Relaxed structures from a DFT study of CCCC adsorbed on Si-terminated PtSi(011) (axes b < a < c)

They can include metastable forms and reference structures, such as a clean host or a free molecule. Learned potentials proposed many of the starting structures, and made any amorphous part.

A slab (C4Pt48Si48), relaxed in rev-vdW-DF2 with the first 48 atoms held:
100
Lattice="13.2958 0 0 -5.9615 11.8844 0 0 0 22.5" pbc="T T F"
Si 6.135 1.099 6
Si 12.101 1.52 6
Si 1.321 4.07 6
Si 7.286 4.491 6
Si -3.494 7.041 6
Si 2.472 7.462 6
Si 4.988 10.012 6
Si -2.342 10.433 6
Pt 3.877 0.831 6.859
Pt 8.06 2.352 6.859
Pt -0.938 3.802 6.859
Pt 3.245 5.323 6.859
Pt 7.544 6.773 6.859
Pt -1.569 8.294 6.859
Pt 2.729 9.744 6.859
Pt 6.912 11.265 6.859
Pt 10.164 0.376 7.21
Pt 1.167 1.826 7.21
Pt 5.35 3.347 7.21
Pt 9.648 4.797 7.21
Pt 0.535 6.318 7.21
Pt 4.834 7.768 7.21
Pt -4.279 9.289 7.21
Pt 0.019 10.739 7.21
Si 7.906 0.108 8.069
Si 10.422 2.658 8.069
Si 3.091 3.079 8.069
Si 5.607 5.629 8.069
Si -1.723 6.051 8.069
Si 0.793 8.601 8.069
Si 6.758 9.022 8.069
Si -4.021 11.572 8.069
Si 4.608 0.151 9.099
Si 7.124 2.701 9.099
Si -0.206 3.122 9.099
Si 2.31 5.672 9.099
Si 8.275 6.093 9.099
Si -2.505 8.643 9.099
Si 3.461 9.065 9.099
Si 5.977 11.615 9.099
Pt 0.567 0.984 9.958
Pt 4.866 2.433 9.958
Pt 9.049 3.955 9.958
Pt 0.051 5.405 9.958
Pt 4.234 6.926 9.958
Pt 8.533 8.376 9.958
Pt -0.58 9.897 9.958
Pt 3.719 11.347 9.958
Pt -2.686 6.398 10.236
Pt -3.271 10.897 10.234
Pt 6.956 0.461 10.282
Pt 11.177 1.967 10.261
Pt 2.134 3.447 10.26
Pt 6.359 4.943 10.269
Pt 1.566 7.912 10.287
Pt 5.793 9.383 10.288
Si 2.847 1.308 11.119
Si 8.948 1.639 11.121
Si -1.969 4.267 11.118
Si 4.123 4.617 11.12
Si 6.497 7.242 11.127
Si -0.68 7.571 11.059
Si 1.721 10.208 11.148
Si 7.772 10.577 11.102
Si -0.427 1.229 12.292
Si 5.538 1.641 12.286
Si 8.045 4.195 12.284
Si 0.724 4.634 12.292
Si 3.243 7.194 12.307
Si 9.202 7.583 12.276
Si -1.576 10.144 12.26
Si 4.398 10.541 12.297
Pt -3.914 9.936 12.915
Pt 10.544 0.98 13.042
Pt 1.551 2.442 13.045
Pt 5.727 3.959 13.033
Pt 10.019 5.388 13.033
Pt 0.92 6.93 13.115
Pt -1.774 7.806 13.101
Pt 0.387 11.318 13.092
Pt 3.585 0.441 13.2
Pt 7.828 1.893 13.196
Pt -1.237 3.398 13.198
Pt 3.025 4.89 13.204
Pt 7.247 6.39 13.219
Pt 5.215 8.358 13.167
Pt 6.693 10.832 13.229
Pt 2.453 9.377 13.28
Si 1.306 0.17 14.143
Si -0.983 5.672 14.143
Si 7.521 8.706 14.141
Si 0.153 9.069 14.139
Si 3.82 2.736 14.171
Si 9.777 3.132 14.176
Si 4.962 6.097 14.174
Si 2.694 11.659 14.173
C -1.033 9.004 15.533
C 8.59 8.679 15.624
C -3.529 8.751 16.034
C -2.195 8.888 15.983

A slab (C4Pt48Si48), relaxed in rev-vdW-DF2 with the first 48 atoms held:
100
Lattice="13.2958 0 0 -5.9615 11.8844 0 0 0 22.5" pbc="T T F"
Si 6.135 1.099 6
Si 12.101 1.52 6
Si 1.321 4.07 6
Si 7.286 4.491 6
Si -3.494 7.041 6
Si 2.472 7.462 6
Si 4.988 10.012 6
Si -2.342 10.433 6
Pt 3.877 0.831 6.859
Pt 8.06 2.352 6.859
Pt -0.938 3.802 6.859
Pt 3.245 5.323 6.859
Pt 7.544 6.773 6.859
Pt -1.569 8.294 6.859
Pt 2.729 9.744 6.859
Pt 6.912 11.265 6.859
Pt 10.164 0.376 7.21
Pt 1.167 1.826 7.21
Pt 5.35 3.347 7.21
Pt 9.648 4.797 7.21
Pt 0.535 6.318 7.21
Pt 4.834 7.768 7.21
Pt -4.279 9.289 7.21
Pt 0.019 10.739 7.21
Si 7.906 0.108 8.069
Si 10.422 2.658 8.069
Si 3.091 3.079 8.069
Si 5.607 5.629 8.069
Si -1.723 6.051 8.069
Si 0.793 8.601 8.069
Si 6.758 9.022 8.069
Si -4.021 11.572 8.069
Si 4.608 0.151 9.099
Si 7.124 2.701 9.099
Si -0.206 3.122 9.099
Si 2.31 5.672 9.099
Si 8.275 6.093 9.099
Si -2.505 8.643 9.099
Si 3.461 9.065 9.099
Si 5.977 11.615 9.099
Pt 0.567 0.984 9.958
Pt 4.866 2.433 9.958
Pt 9.049 3.955 9.958
Pt 0.051 5.405 9.958
Pt 4.234 6.926 9.958
Pt 8.533 8.376 9.958
Pt -0.58 9.897 9.958
Pt 3.719 11.347 9.958
Pt 6.95 0.464 10.229
Pt 11.191 1.962 10.288
Pt 2.129 3.448 10.287
Pt 6.353 4.945 10.258
Pt -2.673 6.409 10.265
Pt 1.55 7.907 10.264
Pt 5.804 9.381 10.257
Pt -3.274 10.877 10.258
Si 2.832 1.298 11.102
Si 8.949 1.646 11.06
Si -1.963 4.271 11.127
Si 4.114 4.628 11.128
Si 6.511 7.245 11.124
Si -0.684 7.58 11.121
Si 1.722 10.197 11.102
Si 7.789 10.554 11.127
Si -0.416 1.223 12.316
Si 5.522 1.641 12.263
Si 8.067 4.228 12.272
Si 0.758 4.591 12.293
Si 3.252 7.161 12.304
Si 9.203 7.586 12.293
Si -1.594 10.108 12.275
Si 4.407 10.548 12.295
Pt 0.398 11.317 12.941
Pt 5.731 3.953 13.005
Pt 10.048 5.408 13.049
Pt 0.934 6.911 13.028
Pt -3.909 9.893 13.034
Pt 10.514 0.953 13.107
Pt 7.841 1.927 13.098
Pt 1.569 2.412 13.149
Pt 5.213 8.375 13.065
Pt 3.578 0.415 13.161
Pt -1.211 3.389 13.197
Pt 7.245 6.37 13.201
Pt -1.786 7.83 13.206
Pt 2.441 9.367 13.241
Pt 6.694 10.816 13.22
Pt 3.047 4.876 13.261
Si 9.777 3.149 14.124
Si 0.151 9.084 14.13
Si 2.609 11.667 14.136
Si 1.311 0.157 14.166
Si 3.848 2.723 14.15
Si -0.974 5.687 14.164
Si 4.987 6.099 14.169
Si 7.489 8.658 14.183
C 7.827 0.283 15.745
C 4.679 2.172 15.674
C 5.666 1.568 16.136
C 6.819 0.878 16.183
